Relaxed structures from a DFT study of SiCl2I2 adsorbed on Si-terminated C49-TiSi2(021) (axes a < c < b)

They can include metastable forms and reference structures, such as a clean host or a free molecule. Learned potentials proposed many of the starting structures, and made any amorphous part.

A slab (Cl2I2Si61Ti30), relaxed in rev-vdW-DF2 with the first 50 atoms held:
95
Lattice="11.7086 0 0 -1.6479 11.592 0 0 0 27.5" pbc="T T F"
Si 1.822 2.099 6
Si 10.859 4.418 6
Si 8.188 6.736 6
Si 5.517 9.055 6
Si 2.845 11.373 6
Si 8.806 2.053 6.371
Si 6.135 4.371 6.371
Si 3.464 6.689 6.371
Si 0.793 9.008 6.371
Si 9.83 11.326 6.371
Ti 7.108 0.096 7.026
Ti 4.437 2.414 7.026
Ti 1.766 4.732 7.026
Ti -0.906 7.051 7.026
Ti 8.132 9.369 7.026
Ti 11.299 2.226 7.299
Ti 8.627 4.544 7.299
Ti 5.956 6.863 7.299
Ti 3.285 9.181 7.299
Ti 0.614 11.499 7.299
Si 9.6 0.269 7.954
Si 6.929 2.587 7.954
Si 4.258 4.906 7.954
Si 1.586 7.224 7.954
Si -1.085 9.543 7.954
Si 4.876 0.222 8.325
Si 2.205 2.541 8.325
Si -0.466 4.859 8.325
Si 8.571 7.177 8.325
Si 5.9 9.496 8.325
Si 0.732 0.844 9.162
Si 9.77 3.162 9.162
Si 7.098 5.481 9.162
Si 4.427 7.799 9.162
Si 1.756 10.117 9.162
Si 7.717 0.797 9.533
Si 5.045 3.115 9.533
Si 2.374 5.434 9.533
Si -0.297 7.752 9.533
Si 8.74 10.07 9.533
Ti 3.347 1.158 10.188
Ti 0.676 3.477 10.188
Ti 9.713 5.795 10.188
Ti 7.042 8.114 10.188
Ti 4.371 10.432 10.188
Ti 10.209 0.97 10.46
Ti 7.538 3.289 10.46
Ti 4.866 5.607 10.46
Ti 2.195 7.926 10.46
Ti -0.476 10.244 10.46
Si 5.846 1.336 11.134
Si 3.174 3.655 11.135
Si 0.501 5.974 11.136
Si 9.539 8.293 11.135
Si 6.865 10.613 11.133
Si 1.148 1.323 11.517
Si 10.187 3.643 11.517
Si 7.515 5.959 11.516
Si 4.843 8.278 11.517
Si 2.171 10.597 11.517
Si 8.714 1.947 12.319
Si 6.044 4.265 12.326
Si 3.373 6.583 12.327
Si 0.7 8.902 12.327
Si 9.738 11.221 12.326
Si 3.929 1.821 12.805
Si 1.257 4.138 12.816
Si 10.286 6.463 12.819
Si 7.616 8.785 12.803
Si 4.946 11.095 12.813
Ti 11.245 2.171 13.339
Ti 8.58 4.483 13.339
Ti 5.911 6.804 13.341
Ti 3.235 9.123 13.338
Ti 0.561 11.446 13.341
Ti 6.46 2.045 13.611
Ti 3.791 4.364 13.614
Ti 1.117 6.684 13.617
Ti 10.153 9.004 13.614
Ti 7.481 11.321 13.611
Si 4.792 0.126 14.368
Si 2.14 2.433 14.363
Si -0.542 4.768 14.36
Si 8.469 7.102 14.361
Si 5.817 9.399 14.368
Si 8.878 2.134 14.635
Si 6.215 4.456 14.645
Si 3.544 6.779 14.644
Si 0.87 9.099 14.644
Si 9.902 11.417 14.645
I 0.173 2.585 17.699
I 8.941 5.307 17.662
Cl 8.347 1.727 18.265
Si 9.715 3.207 18.659
Cl 9.878 3.41 20.69

A slab (Cl2I2Si61Ti30), relaxed in rev-vdW-DF2 with the first 50 atoms held:
95
Lattice="11.7086 0 0 -1.6479 11.592 0 0 0 27.5" pbc="T T F"
Si 1.822 2.099 6
Si 10.859 4.418 6
Si 8.188 6.736 6
Si 5.517 9.055 6
Si 2.845 11.373 6
Si 8.806 2.053 6.371
Si 6.135 4.371 6.371
Si 3.464 6.689 6.371
Si 0.793 9.008 6.371
Si 9.83 11.326 6.371
Ti 7.108 0.096 7.026
Ti 4.437 2.414 7.026
Ti 1.766 4.732 7.026
Ti -0.906 7.051 7.026
Ti 8.132 9.369 7.026
Ti 11.299 2.226 7.299
Ti 8.627 4.544 7.299
Ti 5.956 6.863 7.299
Ti 3.285 9.181 7.299
Ti 0.614 11.499 7.299
Si 9.6 0.269 7.954
Si 6.929 2.587 7.954
Si 4.258 4.906 7.954
Si 1.586 7.224 7.954
Si -1.085 9.543 7.954
Si 4.876 0.222 8.325
Si 2.205 2.541 8.325
Si -0.466 4.859 8.325
Si 8.571 7.177 8.325
Si 5.9 9.496 8.325
Si 0.732 0.844 9.162
Si 9.77 3.162 9.162
Si 7.098 5.481 9.162
Si 4.427 7.799 9.162
Si 1.756 10.117 9.162
Si 7.717 0.797 9.533
Si 5.045 3.115 9.533
Si 2.374 5.434 9.533
Si -0.297 7.752 9.533
Si 8.74 10.07 9.533
Ti 3.347 1.158 10.188
Ti 0.676 3.477 10.188
Ti 9.713 5.795 10.188
Ti 7.042 8.114 10.188
Ti 4.371 10.432 10.188
Ti 10.209 0.97 10.46
Ti 7.538 3.289 10.46
Ti 4.866 5.607 10.46
Ti 2.195 7.926 10.46
Ti -0.476 10.244 10.46
Si 5.845 1.337 11.135
Si 3.172 3.655 11.136
Si 0.501 5.975 11.135
Si 9.537 8.294 11.133
Si 6.87 10.609 11.133
Si 1.149 1.325 11.517
Si 10.186 3.641 11.516
Si 7.515 5.959 11.517
Si 4.842 8.279 11.517
Si 2.171 10.597 11.516
Si 8.716 1.947 12.327
Si 6.044 4.264 12.327
Si 3.371 6.584 12.327
Si 0.701 8.903 12.327
Si 9.738 11.22 12.32
Si 3.929 1.819 12.818
Si 1.248 4.145 12.818
Si 10.288 6.466 12.803
Si 7.617 8.777 12.813
Si 4.954 11.095 12.803
Ti 11.252 2.165 13.339
Ti 8.582 4.486 13.341
Ti 5.906 6.805 13.338
Ti 3.233 9.128 13.341
Ti 0.56 11.445 13.338
Ti 6.463 2.046 13.614
Ti 3.789 4.365 13.617
Ti 1.116 6.687 13.614
Ti 10.152 9.002 13.611
Ti 7.484 11.318 13.611
Si 4.816 0.111 14.361
Si 2.128 2.452 14.359
Si -0.567 4.784 14.361
Si 8.488 7.081 14.368
Si 5.815 9.4 14.368
Si 8.887 2.138 14.645
Si 6.215 4.461 14.643
Si 3.542 6.781 14.643
Si 0.866 9.1 14.645
Si 9.902 11.409 14.636
I 2.988 0.375 17.666
I -0.048 2.996 17.668
Cl 9.557 10.991 18.295
Si 0.817 0.929 18.66
Cl 1.008 1.148 20.688

A slab (Cl2I2Si61Ti30), relaxed in rev-vdW-DF2 with the first 50 atoms held:
95
Lattice="11.7086 0 0 -1.6479 11.592 0 0 0 27.5" pbc="T T F"
Si 1.822 2.099 6
Si 10.859 4.418 6
Si 8.188 6.736 6
Si 5.517 9.055 6
Si 2.845 11.373 6
Si 8.806 2.053 6.371
Si 6.135 4.371 6.371
Si 3.464 6.689 6.371
Si 0.793 9.008 6.371
Si 9.83 11.326 6.371
Ti 7.108 0.096 7.026
Ti 4.437 2.414 7.026
Ti 1.766 4.732 7.026
Ti -0.906 7.051 7.026
Ti 8.132 9.369 7.026
Ti 11.299 2.226 7.299
Ti 8.627 4.544 7.299
Ti 5.956 6.863 7.299
Ti 3.285 9.181 7.299
Ti 0.614 11.499 7.299
Si 9.6 0.269 7.954
Si 6.929 2.587 7.954
Si 4.258 4.906 7.954
Si 1.586 7.224 7.954
Si -1.085 9.543 7.954
Si 4.876 0.222 8.325
Si 2.205 2.541 8.325
Si -0.466 4.859 8.325
Si 8.571 7.177 8.325
Si 5.9 9.496 8.325
Si 0.732 0.844 9.162
Si 9.77 3.162 9.162
Si 7.098 5.481 9.162
Si 4.427 7.799 9.162
Si 1.756 10.117 9.162
Si 7.717 0.797 9.533
Si 5.045 3.115 9.533
Si 2.374 5.434 9.533
Si -0.297 7.752 9.533
Si 8.74 10.07 9.533
Ti 3.347 1.158 10.188
Ti 0.676 3.477 10.188
Ti 9.713 5.795 10.188
Ti 7.042 8.114 10.188
Ti 4.371 10.432 10.188
Ti 10.209 0.97 10.46
Ti 7.538 3.289 10.46
Ti 4.866 5.607 10.46
Ti 2.195 7.926 10.46
Ti -0.476 10.244 10.46
Si 5.845 1.339 11.136
Si 0.502 5.974 11.136
Si 9.537 8.291 11.135
Si 6.866 10.608 11.136
Si 3.177 3.661 11.163
Si 1.131 1.303 11.504
Si 10.182 3.64 11.506
Si 7.504 5.954 11.511
Si 4.838 8.267 11.51
Si 2.171 10.593 11.505
Si 8.71 1.944 12.322
Si 6.024 4.257 12.319
Si 3.366 6.564 12.323
Si 0.698 8.897 12.321
Si 9.726 11.206 12.323
Si 3.937 1.823 12.84
Si 1.25 4.155 12.843
Si 10.287 6.462 12.81
Si 7.616 8.774 12.812
Si 4.95 11.094 12.813
Ti 11.229 2.168 13.323
Ti 8.583 4.487 13.316
Ti 5.903 6.801 13.337
Ti 3.234 9.132 13.319
Ti 0.568 11.421 13.322
Ti 6.468 2.054 13.619
Ti 1.118 6.692 13.617
Ti 10.152 8.997 13.614
Ti 7.48 11.318 13.614
Ti 3.801 4.376 13.727
Si 2.002 2.302 14.267
Si 4.811 0.115 14.378
Si -0.572 4.78 14.378
Si 8.483 7.072 14.37
Si 5.814 9.393 14.372
Si 8.89 2.146 14.64
Si 6.276 4.474 14.635
Si 3.55 6.846 14.627
Si 0.871 9.102 14.639
Si 9.904 11.41 14.639
I 3.178 3.68 16.541
I 6.913 5.182 17.861
Cl 3.838 7.224 18.038
Si 4.449 5.25 18.25
Cl 4.065 4.684 20.198

A slab (Cl2I2Si61Ti30), relaxed in rev-vdW-DF2 with the first 50 atoms held:
95
Lattice="11.7086 0 0 -1.6479 11.592 0 0 0 27.5" pbc="T T F"
Si 1.822 2.099 6
Si 10.859 4.418 6
Si 8.188 6.736 6
Si 5.517 9.055 6
Si 2.845 11.373 6
Si 8.806 2.053 6.371
Si 6.135 4.371 6.371
Si 3.464 6.689 6.371
Si 0.793 9.008 6.371
Si 9.83 11.326 6.371
Ti 7.108 0.096 7.026
Ti 4.437 2.414 7.026
Ti 1.766 4.732 7.026
Ti -0.906 7.051 7.026
Ti 8.132 9.369 7.026
Ti 11.299 2.226 7.299
Ti 8.627 4.544 7.299
Ti 5.956 6.863 7.299
Ti 3.285 9.181 7.299
Ti 0.614 11.499 7.299
Si 9.6 0.269 7.954
Si 6.929 2.587 7.954
Si 4.258 4.906 7.954
Si 1.586 7.224 7.954
Si -1.085 9.543 7.954
Si 4.876 0.222 8.325
Si 2.205 2.541 8.325
Si -0.466 4.859 8.325
Si 8.571 7.177 8.325
Si 5.9 9.496 8.325
Si 0.732 0.844 9.162
Si 9.77 3.162 9.162
Si 7.098 5.481 9.162
Si 4.427 7.799 9.162
Si 1.756 10.117 9.162
Si 7.717 0.797 9.533
Si 5.045 3.115 9.533
Si 2.374 5.434 9.533
Si -0.297 7.752 9.533
Si 8.74 10.07 9.533
Ti 3.347 1.158 10.188
Ti 0.676 3.477 10.188
Ti 9.713 5.795 10.188
Ti 7.042 8.114 10.188
Ti 4.371 10.432 10.188
Ti 10.209 0.97 10.46
Ti 7.538 3.289 10.46
Ti 4.866 5.607 10.46
Ti 2.195 7.926 10.46
Ti -0.476 10.244 10.46
Si 5.844 1.337 11.136
Si 3.172 3.658 11.135
Si 0.502 5.973 11.136
Si 9.54 8.292 11.134
Si 6.866 10.611 11.136
Si 1.149 1.325 11.516
Si 10.185 3.642 11.517
Si 7.517 5.961 11.516
Si 4.844 8.28 11.516
Si 2.171 10.597 11.515
Si 8.715 1.946 12.327
Si 6.045 4.267 12.328
Si 3.371 6.584 12.322
Si 0.702 8.903 12.328
Si 9.74 11.222 12.327
Si 3.923 1.83 12.805
Si 1.253 4.143 12.814
Si 10.291 6.462 12.811
Si 7.627 8.777 12.805
Si 4.945 11.097 12.826
Ti 11.25 2.171 13.339
Ti 8.579 4.49 13.34
Ti 5.91 6.81 13.334
Ti 3.236 9.121 13.333
Ti 0.568 11.446 13.338
Ti 6.46 2.049 13.615
Ti 3.789 4.37 13.614
Ti 1.117 6.686 13.616
Ti 10.158 9.003 13.614
Ti 7.485 11.319 13.612
Si 4.775 0.14 14.361
Si 2.124 2.446 14.368
Si -0.551 4.765 14.367
Si 8.493 7.082 14.368
Si 5.827 9.385 14.351
Si 8.884 2.139 14.644
Si 6.215 4.464 14.645
Si 3.54 6.783 14.64
Si 0.875 9.101 14.645
Si 9.911 11.419 14.643
I 4.631 10.848 17.737
Cl 8.081 9.58 17.799
I 5.545 6.929 17.867
Si 6.221 9.183 18.562
Cl 6.327 9.255 20.606

A slab (Cl2I2Si61Ti30), relaxed in rev-vdW-DF2 with the first 50 atoms held:
95
Lattice="11.7086 0 0 -1.6479 11.592 0 0 0 27.5" pbc="T T F"
Si 1.822 2.099 6
Si 10.859 4.418 6
Si 8.188 6.736 6
Si 5.517 9.055 6
Si 2.845 11.373 6
Si 8.806 2.053 6.371
Si 6.135 4.371 6.371
Si 3.464 6.689 6.371
Si 0.793 9.008 6.371
Si 9.83 11.326 6.371
Ti 7.108 0.096 7.026
Ti 4.437 2.414 7.026
Ti 1.766 4.732 7.026
Ti -0.906 7.051 7.026
Ti 8.132 9.369 7.026
Ti 11.299 2.226 7.299
Ti 8.627 4.544 7.299
Ti 5.956 6.863 7.299
Ti 3.285 9.181 7.299
Ti 0.614 11.499 7.299
Si 9.6 0.269 7.954
Si 6.929 2.587 7.954
Si 4.258 4.906 7.954
Si 1.586 7.224 7.954
Si -1.085 9.543 7.954
Si 4.876 0.222 8.325
Si 2.205 2.541 8.325
Si -0.466 4.859 8.325
Si 8.571 7.177 8.325
Si 5.9 9.496 8.325
Si 0.732 0.844 9.162
Si 9.77 3.162 9.162
Si 7.098 5.481 9.162
Si 4.427 7.799 9.162
Si 1.756 10.117 9.162
Si 7.717 0.797 9.533
Si 5.045 3.115 9.533
Si 2.374 5.434 9.533
Si -0.297 7.752 9.533
Si 8.74 10.07 9.533
Ti 3.347 1.158 10.188
Ti 0.676 3.477 10.188
Ti 9.713 5.795 10.188
Ti 7.042 8.114 10.188
Ti 4.371 10.432 10.188
Ti 10.209 0.97 10.46
Ti 7.538 3.289 10.46
Ti 4.866 5.607 10.46
Ti 2.195 7.926 10.46
Ti -0.476 10.244 10.46
Si 5.845 1.336 11.134
Si 3.171 3.655 11.136
Si 0.502 5.974 11.136
Si 9.538 8.294 11.135
Si 6.868 10.61 11.136
Si 1.149 1.324 11.516
Si 10.185 3.641 11.515
Si 7.515 5.961 11.516
Si 4.843 8.278 11.517
Si 2.174 10.598 11.516
Si 8.716 1.948 12.328
Si 6.046 4.266 12.327
Si 3.372 6.583 12.327
Si 0.702 8.904 12.327
Si 9.737 11.221 12.321
Si 3.933 1.822 12.805
Si 1.25 4.141 12.826
Si 10.289 6.467 12.806
Si 7.619 8.78 12.815
Si 4.949 11.098 12.811
Ti 11.25 2.166 13.332
Ti 8.582 4.491 13.338
Ti 5.908 6.807 13.339
Ti 3.236 9.127 13.34
Ti 0.567 11.447 13.334
Ti 6.463 2.048 13.614
Ti 3.79 4.364 13.612
Ti 1.117 6.685 13.615
Ti 10.155 9.007 13.614
Ti 7.483 11.322 13.617
Si 4.798 0.126 14.368
Si 2.133 2.43 14.351
Si -0.568 4.777 14.361
Si 8.491 7.083 14.368
Si 5.815 9.402 14.367
Si 8.889 2.145 14.645
Si 6.216 4.463 14.644
Si 3.542 6.776 14.644
Si 0.873 9.101 14.645
Si 9.906 11.419 14.64
I 0.928 3.872 17.74
Cl 4.369 2.578 17.8
I 0.165 11.539 17.869
Si 2.507 2.195 18.564
Cl 2.612 2.266 20.608
